Relaxed crystal structures

PtSi (I4/mcm), relaxed in r2SCAN:
{"group": "I4/mcm", "cell": {"a": 8.234, "c": 4.628}, "sites": [["Pt", "8h", 0.3244, 0.8244, 0], ["Si", "8h", 0.1134, 0.6134, 0]]}

KPt8Si8 (P422), relaxed in r2SCAN:
{"group": "P422", "cell": {"a": 8.315, "c": 4.622}, "sites": [["K", "1a", 0, 0, 0], ["Pt", "8p", 0.1769, 0.3268, 0.7485], ["Si", "8p", 0.1137, 0.3867, 0.2496]]}

CsPt8Si8 (P422), relaxed in r2SCAN:
{"group": "P422", "cell": {"a": 8.411, "c": 4.61}, "sites": [["Cs", "1a", 0, 0, 0], ["Pt", "8p", 0.1776, 0.3293, 0.7472], ["Si", "8p", 0.1152, 0.3886, 0.2494]]}

RbPt8Si8 (P422), relaxed in r2SCAN:
{"group": "P422", "cell": {"a": 8.351, "c": 4.619}, "sites": [["Rb", "1a", 0, 0, 0], ["Pt", "8p", 0.1773, 0.328, 0.7479], ["Si", "8p", 0.1141, 0.3873, 0.2494]]}

CsPt8Si8 (P4/m), relaxed in r2SCAN:
{"group": "P4/m", "cell": {"a": 8.413, "c": 4.606}, "sites": [["Cs", "1a", 0, 0, 0], ["Pt", "4j", 0.1804, 0.3312, 0], ["Pt", "4k", 0.1743, 0.6736, 0.5], ["Si", "4j", 0.1173, 0.6085, 0], ["Si", "4k", 0.1135, 0.3856, 0.5]]}

KPd4Pt4Si8 (P4), relaxed in r2SCAN:
{"group": "P4", "cell": {"a": 8.298, "c": 4.611}, "sites": [["K", "1a", 0, 0, 0.3119], ["Pt", "4d", 0.1745, 0.3264, -0.0011], ["Pd", "4d", 0.1854, 0.6738, 0.5013], ["Si", "4d", 0.1159, 0.6154, 0.0002], ["Si", "4d", 0.1081, 0.3902, 0.4999]]}

CsRh8Si8 (P4/m), relaxed in r2SCAN:
{"group": "P4/m", "cell": {"a": 8.171, "c": 4.367}, "sites": [["Cs", "1a", 0, 0, 0], ["Rh", "4j", 0.2164, 0.3809, 0], ["Rh", "4k", 0.1909, 0.6463, 0.5], ["Si", "4j", 0.0866, 0.6312, 0], ["Si", "4k", 0.1017, 0.3556, 0.5]]}

CsNi8Si8 (P4/m), relaxed in r2SCAN:
{"group": "P4/m", "cell": {"a": 7.93, "c": 4.264}, "sites": [["Cs", "1a", 0, 0, 0], ["Ni", "4j", 0.1857, 0.3242, 0], ["Ni", "4k", 0.1856, 0.6724, 0.5], ["Si", "4j", 0.1204, 0.6033, 0], ["Si", "4k", 0.1099, 0.3835, 0.5]]}

CsPt8Si8 (C2/m), relaxed in r2SCAN:
{"group": "C2/m", "cell": {"a": 11.9, "b": 4.607, "c": 11.883, "beta": 89.75}, "sites": [["Cs", "2a", 0, 0, 0], ["Pt", "4i", 0.7444, 0, 0.0786], ["Pt", "4i", 0.7485, 0, 0.4266], ["Pt", "4i", 0.424, 0, 0.2546], ["Pt", "4i", 0.075, 0, 0.26], ["Si", "4i", 0.8626, 0, 0.2605], ["Si", "4i", 0.6349, 0, 0.2555], ["Si", "4i", 0.2542, 0, 0.1403], ["Si", "4i", 0.2486, 0, 0.3662]]}

CsPt8Si8 (P-1), relaxed in r2SCAN:
{"group": "P-1", "cell": {"a": 6.382, "b": 6.387, "c": 9.2, "alpha": 111.22, "beta": 111.23, "gamma": 82.8}, "sites": [["Cs", "1a", 0, 0, 0], ["Pt", "2i", 0.5118, 0.8494, 0.0892], ["Pt", "2i", 0.1571, 0.515, 0.1676], ["Pt", "2i", 0.4984, 0.8475, 0.5876], ["Pt", "2i", 0.1465, 0.4938, 0.6608], ["Si", "2i", 0.7272, 0.5103, 0.0596], ["Si", "2i", 0.515, 0.2793, 0.1993], ["Si", "2i", 0.7266, 0.5025, 0.5565], ["Si", "2i", 0.4922, 0.2668, 0.6891]]}

CsPt8Si8 (I41/a), relaxed in r2SCAN:
{"group": "I4_1/a", "origin": 1, "cell": {"a": 11.899, "c": 9.199}, "sites": [["Cs", "4a", 0, 0, 0], ["Pt", "16f", 0.2581, 0.0783, -0.0017], ["Pt", "16f", 0.2465, 0.0735, 0.5019], ["Si", "16f", 0.1385, 0.2582, -0.0001], ["Si", "16f", 0.1348, 0.247, 0.5005]]}
